Relaxed structures from a DFT study of Mn at the coincidence interface of Cu(111) with Al-terminated wurtzite AlN(0001)

They can include metastable forms and reference structures, such as a clean host or a free molecule. Learned potentials proposed many of the starting structures, and made any amorphous part.

A slab (Al36Cu91MnN36, net moment 3.1 μB), relaxed in r2SCAN with the first 31 atoms held:
164
Lattice="8.849 2.1896 0 -6.3207 6.5687 0 0 0 35.53" pbc="T T F"
Al -0.415 1.694 14.159
Al 2.531 2.423 14.184
Al 5.483 3.157 14.184
Al -2.521 3.886 14.184
Al 0.422 4.619 14.184
Al 3.371 5.346 14.184
Al -4.636 6.073 14.159
Al -1.685 6.801 14.184
Al 1.267 7.539 14.159
N 2.531 8.751 14.692
N -2.099 2.185 14.769
N 0.847 2.913 14.765
N 3.795 3.642 14.85
N 1.684 5.836 14.769
N 4.637 6.56 14.765
N -3.369 7.286 14.769
N -0.42 8.023 14.765
N -1.261 5.102 14.871
Cu 2.531 8.751 16.649
Cu 6.308 2.038 16.653
Cu -1.423 2.163 16.673
Cu 3.805 2.225 16.668
Cu 1.149 2.268 16.653
Cu -0.071 4.347 16.747
Cu 2.562 4.343 16.668
Cu -2.511 4.448 16.747
Cu 5.018 4.36 16.668
Cu 1.365 6.431 16.673
Cu -1.203 6.511 16.747
Cu 3.928 6.621 16.653
Cu -3.726 6.712 16.673
Mn 0.148 6.191 4.425
Al 3.756 3.665 6.523
Al -1.181 5.142 6.523
Al 4.602 6.562 6.518
Al -0.38 7.964 6.521
Al 0.864 2.953 6.55
Al 1.653 5.836 6.594
Al 2.51 8.695 6.568
Al -2.1 2.184 6.912
Al -3.369 7.29 6.996
N -0.383 1.68 7.189
N 5.458 3.128 7.158
N -2.517 3.931 7.151
N 3.365 5.351 7.223
N 2.527 2.446 7.254
N 0.43 4.59 7.303
N -4.651 6.058 7.25
N -1.667 6.806 7.267
N 1.265 7.539 7.306
Al 5.456 3.129 9.125
Al -2.529 3.925 9.121
Al 3.366 5.348 9.13
Al -0.384 1.686 9.15
Al 2.522 2.459 9.18
Al 0.429 4.612 9.171
Al -4.659 6.05 9.186
Al -1.649 6.798 9.18
Al 1.264 7.53 9.181
N 3.8 3.651 9.749
N 6.74 4.376 9.655
N -3.368 7.292 9.708
N 5.899 1.461 9.773
N 0.844 2.91 9.777
N -1.261 5.098 9.767
N 1.693 5.826 9.775
N 4.641 6.548 9.75
N 2.527 8.753 9.77
Al 6.742 4.376 11.637
Al 0.845 2.914 11.683
Al 3.798 3.647 11.661
Al -1.262 5.099 11.671
Al 1.688 5.827 11.677
Al 4.638 6.552 11.669
Al -3.365 7.29 11.66
Al -0.421 8.027 11.681
Al 2.528 8.751 11.679
N -0.43 1.703 12.234
N -4.625 6.072 12.233
N 1.262 7.531 12.247
N 2.541 2.426 12.258
N 5.48 3.168 12.256
N -2.522 3.882 12.258
N 0.418 4.615 12.274
N 3.374 5.338 12.271
N -1.684 6.8 12.263
Cu 5.04 1.443 18.731
Cu -0.02 1.451 18.686
Cu 2.499 1.49 18.714
Cu 3.795 3.641 18.737
Cu 6.307 3.594 18.712
Cu 1.269 3.662 18.731
Cu 2.58 5.839 18.713
Cu 5.077 5.817 18.73
Cu -5.042 5.851 18.686
Cu 1.278 8 18.685
Cu -1.273 3.618 18.765
Cu 0.028 5.832 18.766
Cu -2.54 5.852 18.766
Cu 1.261 0.717 20.782
Cu -2.53 2.894 20.805
Cu 0.006 2.902 20.799
Cu 2.528 2.91 20.802
Cu 5.055 2.903 20.802
Cu 7.587 2.901 20.781
Cu -3.796 5.093 20.799
Cu -1.263 5.095 20.81
Cu 1.276 5.099 20.806
Cu 3.797 5.096 20.802
Cu -2.536 7.293 20.806
Cu 0.001 7.291 20.798
Cu 2.532 7.288 20.781
Cu 2.525 8.741 22.849
Cu -1.266 2.17 22.857
Cu 1.263 2.17 22.858
Cu 3.789 2.173 22.867
Cu 6.318 2.174 22.858
Cu -2.533 4.36 22.863
Cu -0.001 4.36 22.863
Cu 2.527 4.361 22.867
Cu 5.052 4.36 22.867
Cu -3.798 6.551 22.857
Cu -1.268 6.552 22.863
Cu 1.262 6.553 22.857
Cu 3.787 6.552 22.858
Cu -0.007 1.443 24.921
Cu 2.521 1.443 24.926
Cu 5.051 1.445 24.926
Cu -1.271 3.633 24.924
Cu 1.258 3.632 24.926
Cu 3.786 3.634 24.932
Cu 6.315 3.634 24.926
Cu -5.065 5.824 24.921
Cu -2.536 5.823 24.924
Cu -0.006 5.824 24.924
Cu 2.521 5.824 24.926
Cu 5.049 5.824 24.927
Cu 1.258 8.014 24.921
Cu 1.254 0.708 26.982
Cu -2.538 2.898 26.982
Cu -0.01 2.897 26.982
Cu 2.518 2.897 26.985
Cu 5.048 2.897 26.984
Cu 7.576 2.897 26.982
Cu -3.804 5.088 26.982
Cu -1.275 5.088 26.98
Cu 1.254 5.087 26.982
Cu 3.782 5.087 26.984
Cu -2.538 7.277 26.982
Cu -0.009 7.277 26.981
Cu 2.518 7.277 26.981
Cu -1.273 2.167 29.023
Cu 1.254 2.166 29.025
Cu 3.783 2.166 29.025
Cu 6.312 2.167 29.024
Cu -2.538 4.357 29.023
Cu -0.01 4.356 29.023
Cu 2.518 4.356 29.025
Cu 5.047 4.357 29.025
Cu -3.802 6.546 29.024
Cu -1.273 6.546 29.023
Cu 1.254 6.546 29.023
Cu 3.782 6.546 29.025
Cu 2.519 8.735 29.024

A slab (Al36Cu91MnN36, net moment 4.8 μB), relaxed in r2SCAN with the first 31 atoms held:
164
Lattice="8.849 2.1896 0 -6.3207 6.5687 0 0 0 35.53" pbc="T T F"
Al -0.415 1.694 14.159
Al 2.531 2.423 14.184
Al 5.483 3.157 14.184
Al -2.521 3.886 14.184
Al 0.422 4.619 14.184
Al 3.371 5.346 14.184
Al -4.636 6.073 14.159
Al -1.685 6.801 14.184
Al 1.267 7.539 14.159
N 2.531 8.751 14.692
N -2.099 2.185 14.769
N 0.847 2.913 14.765
N 3.795 3.642 14.85
N 1.684 5.836 14.769
N 4.637 6.56 14.765
N -3.369 7.286 14.769
N -0.42 8.023 14.765
N -1.261 5.102 14.871
Cu 2.531 8.751 16.649
Cu 6.308 2.038 16.653
Cu -1.423 2.163 16.673
Cu 3.805 2.225 16.668
Cu 1.149 2.268 16.653
Cu -0.071 4.347 16.747
Cu 2.562 4.343 16.668
Cu -2.511 4.448 16.747
Cu 5.018 4.36 16.668
Cu 1.365 6.431 16.673
Cu -1.203 6.511 16.747
Cu 3.928 6.621 16.653
Cu -3.726 6.712 16.673
Al 0.844 2.911 6.504
Al 3.796 3.642 6.502
Al -1.261 5.102 6.501
Al 4.638 6.563 6.504
Al -0.417 8.021 6.503
Al 2.531 8.751 6.513
Al 6.747 4.372 6.877
Al 1.688 5.833 6.879
Al -3.369 7.29 6.875
N -0.398 1.691 7.237
N 2.526 2.446 7.228
N 5.466 3.141 7.229
N -2.531 3.906 7.23
N 0.409 4.6 7.23
N 3.394 5.34 7.229
N -4.647 6.059 7.236
N -1.662 6.799 7.229
N 1.261 7.555 7.237
Al -0.396 1.69 9.166
Al 2.526 2.448 9.156
Al 5.464 3.14 9.157
Al -2.532 3.908 9.156
Al 0.408 4.598 9.156
Al 3.396 5.338 9.157
Al -4.648 6.058 9.165
Al -1.66 6.799 9.156
Al 1.26 7.557 9.166
N 6.742 4.373 9.716
N 1.688 5.829 9.716
N -3.366 7.293 9.715
N 0.849 2.914 9.766
N 3.795 3.642 9.761
N -1.261 5.102 9.762
N 4.638 6.558 9.766
N -0.422 8.023 9.766
N 2.531 8.751 9.763
Al 0.849 2.914 11.678
Al 3.795 3.642 11.669
Al 6.743 4.375 11.658
Al -1.261 5.102 11.669
Al 1.686 5.829 11.658
Al 4.638 6.558 11.679
Al -3.365 7.291 11.658
Al -0.422 8.023 11.678
Al 2.531 8.751 11.677
N -0.423 1.702 12.237
N -4.625 6.076 12.237
N 1.264 7.528 12.237
N 2.539 2.424 12.262
N 5.478 3.163 12.262
N -2.521 3.887 12.264
N 0.421 4.618 12.264
N 3.369 5.339 12.262
N -1.684 6.801 12.264
Cu 5.04 1.446 18.732
Cu -0.02 1.451 18.685
Cu 2.499 1.491 18.713
Cu 3.796 3.643 18.738
Cu 6.307 3.595 18.713
Cu 1.27 3.663 18.731
Cu 2.582 5.84 18.714
Cu 5.078 5.818 18.731
Cu -5.041 5.853 18.685
Cu 1.28 8.001 18.686
Cu -1.273 3.618 18.766
Cu 0.029 5.834 18.766
Cu -2.54 5.854 18.766
Cu 1.263 0.718 20.784
Cu -2.529 2.894 20.809
Cu 0.006 2.901 20.797
Cu 2.529 2.911 20.804
Cu 5.057 2.907 20.806
Cu 7.589 2.903 20.782
Cu -3.794 5.095 20.8
Cu -1.262 5.097 20.808
Cu 1.279 5.1 20.804
Cu 3.801 5.097 20.806
Cu -2.535 7.297 20.805
Cu 0.004 7.293 20.797
Cu 2.537 7.291 20.78
Cu -1.264 2.169 22.862
Cu 1.263 2.171 22.859
Cu 3.789 2.178 22.872
Cu 6.321 2.177 22.86
Cu -2.531 4.362 22.865
Cu 0.001 4.36 22.856
Cu 2.531 4.362 22.869
Cu 5.054 4.363 22.88
Cu -3.795 6.556 22.859
Cu -1.268 6.557 22.857
Cu 1.268 6.556 22.851
Cu 3.792 6.554 22.864
Cu 2.529 8.741 22.851
Cu -0.006 1.439 24.927
Cu 2.52 1.451 24.933
Cu 5.053 1.451 24.923
Cu -1.27 3.632 24.922
Cu 1.258 3.632 24.924
Cu 3.788 3.638 24.95
Cu 6.318 3.635 24.943
Cu -5.055 5.827 24.927
Cu -2.533 5.829 24.921
Cu -0.003 5.826 24.901
Cu 2.528 5.826 24.923
Cu 5.054 5.827 24.944
Cu 1.265 8.015 24.917
Cu 1.258 0.71 26.992
Cu -2.532 2.905 27.004
Cu -0.011 2.892 26.974
Cu 2.515 2.91 27.004
Cu 5.053 2.896 27.006
Cu 7.574 2.888 27
Cu -3.788 5.092 27
Cu -1.268 5.092 26.96
Cu 1.254 5.092 26.962
Cu 3.78 5.092 27.006
Cu -2.539 7.288 26.975
Cu -0.006 7.277 26.961
Cu 2.53 7.28 26.973
Cu -1.274 2.156 29.037
Cu 1.252 2.164 29.038
Cu 3.778 2.178 29.04
Cu -0.008 4.326 29.005
Cu 5.05 4.359 29.039
Cu -3.799 6.554 29.037
Cu -1.297 6.564 29.004
Cu 1.286 6.563 29.004
Cu 3.799 6.551 29.039
Cu 2.528 8.735 29.037
Cu 6.313 2.148 29.069
Cu -2.516 4.367 29.067
Cu 2.504 4.371 29.071
Mn -0.004 5.82 30.976

A slab (Al36Cu91MnN36, net moment 4.8 μB), relaxed in r2SCAN with the first 31 atoms held:
164
Lattice="8.849 2.1896 0 -6.3207 6.5687 0 0 0 35.53" pbc="T T F"
Al -0.415 1.694 14.159
Al 2.531 2.423 14.184
Al 5.483 3.157 14.184
Al -2.521 3.886 14.184
Al 0.422 4.619 14.184
Al 3.371 5.346 14.184
Al -4.636 6.073 14.159
Al -1.685 6.801 14.184
Al 1.267 7.539 14.159
N 2.531 8.751 14.692
N -2.099 2.185 14.769
N 0.847 2.913 14.765
N 3.795 3.642 14.85
N 1.684 5.836 14.769
N 4.637 6.56 14.765
N -3.369 7.286 14.769
N -0.42 8.023 14.765
N -1.261 5.102 14.871
Cu 2.531 8.751 16.649
Cu 6.308 2.038 16.653
Cu -1.423 2.163 16.673
Cu 3.805 2.225 16.668
Cu 1.149 2.268 16.653
Cu -0.071 4.347 16.747
Cu 2.562 4.343 16.668
Cu -2.511 4.448 16.747
Cu 5.018 4.36 16.668
Cu 1.365 6.431 16.673
Cu -1.203 6.511 16.747
Cu 3.928 6.621 16.653
Cu -3.726 6.712 16.673
Al 0.845 2.911 6.503
Al 3.796 3.642 6.501
Al -1.262 5.102 6.501
Al 4.638 6.563 6.504
Al -0.417 8.021 6.504
Al 2.531 8.752 6.512
Al 6.747 4.372 6.877
Al 1.688 5.833 6.878
Al -3.369 7.29 6.875
N -0.398 1.691 7.236
N 2.526 2.446 7.229
N 5.466 3.141 7.229
N -2.531 3.906 7.23
N 0.409 4.601 7.229
N 3.394 5.34 7.229
N -4.647 6.059 7.236
N -1.663 6.799 7.229
N 1.261 7.556 7.236
Al -0.396 1.69 9.165
Al 2.526 2.448 9.156
Al 5.464 3.14 9.157
Al -2.532 3.908 9.156
Al 0.408 4.598 9.156
Al 3.396 5.338 9.157
Al -4.649 6.058 9.165
Al -1.66 6.799 9.156
Al 1.26 7.558 9.166
N 6.742 4.374 9.716
N 1.688 5.829 9.715
N -3.366 7.293 9.716
N 0.849 2.915 9.765
N 3.795 3.642 9.761
N -1.261 5.102 9.761
N 4.638 6.558 9.766
N -0.422 8.023 9.766
N 2.531 8.751 9.763
Al 0.849 2.914 11.678
Al 3.795 3.642 11.669
Al 6.743 4.375 11.658
Al -1.261 5.102 11.669
Al 1.686 5.829 11.658
Al 4.638 6.558 11.678
Al -3.365 7.291 11.658
Al -0.422 8.023 11.678
Al 2.531 8.751 11.676
N -0.423 1.702 12.237
N -4.625 6.076 12.238
N 1.264 7.528 12.237
N 2.539 2.424 12.262
N 5.478 3.163 12.262
N -2.521 3.887 12.264
N 0.421 4.618 12.264
N 3.369 5.339 12.262
N -1.684 6.801 12.264
Cu 5.039 1.443 18.732
Cu -0.021 1.45 18.685
Cu 2.499 1.49 18.714
Cu 3.795 3.641 18.739
Cu 6.306 3.593 18.712
Cu 1.27 3.662 18.731
Cu 2.58 5.839 18.713
Cu 5.077 5.817 18.73
Cu -5.042 5.851 18.685
Cu 1.279 7.999 18.685
Cu -1.272 3.617 18.765
Cu 0.028 5.832 18.766
Cu -2.54 5.852 18.765
Cu 1.259 0.717 20.784
Cu -2.53 2.89 20.803
Cu 0.006 2.9 20.797
Cu 2.528 2.91 20.806
Cu 5.055 2.902 20.805
Cu 7.587 2.898 20.782
Cu -3.797 5.092 20.797
Cu -1.262 5.094 20.807
Cu 1.279 5.099 20.804
Cu 3.798 5.095 20.805
Cu -2.537 7.294 20.805
Cu 0.003 7.29 20.797
Cu 2.534 7.289 20.783
Cu -1.266 2.164 22.854
Cu 1.26 2.169 22.863
Cu 3.787 2.171 22.872
Cu 6.319 2.17 22.863
Cu -2.534 4.357 22.855
Cu 0.002 4.359 22.856
Cu 2.528 4.361 22.872
Cu 5.053 4.357 22.871
Cu -3.802 6.552 22.855
Cu -1.269 6.552 22.856
Cu 1.266 6.554 22.856
Cu 3.789 6.552 22.864
Cu 2.525 8.74 22.857
Cu -0.008 1.439 24.933
Cu 2.517 1.442 24.933
Cu 5.05 1.44 24.928
Cu -1.27 3.626 24.907
Cu 1.257 3.633 24.929
Cu 3.787 3.632 24.941
Cu 6.316 3.627 24.932
Cu -5.065 5.825 24.932
Cu -2.54 5.823 24.907
Cu -0.002 5.824 24.907
Cu 2.525 5.826 24.933
Cu 5.052 5.822 24.928
Cu 1.261 8.012 24.932
Cu -1.274 5.086 26.941
Cu 1.257 0.703 27.003
Cu -2.532 2.892 26.977
Cu -0.013 2.895 26.979
Cu 2.513 2.898 26.995
Cu 5.047 2.889 26.994
Cu 7.577 2.899 27.003
Cu -3.803 5.089 26.978
Cu 1.253 5.093 26.978
Cu 3.787 5.088 26.993
Cu -2.544 7.271 26.979
Cu -0.007 7.272 26.979
Cu 2.514 7.274 27.002
Cu 1.259 2.154 29.039
Cu 3.782 2.165 29.035
Cu 6.317 2.171 29.038
Cu -2.568 4.336 29.002
Cu 0.018 4.337 29.006
Cu 2.521 4.352 29.034
Cu 5.045 4.35 29.033
Cu 3.772 6.543 29.038
Cu -1.274 6.574 29.007
Cu 2.519 8.732 29.041
Cu -1.272 2.182 29.065
Cu -3.788 6.53 29.066
Cu 1.237 6.535 29.065
Mn -1.28 5.075 30.974
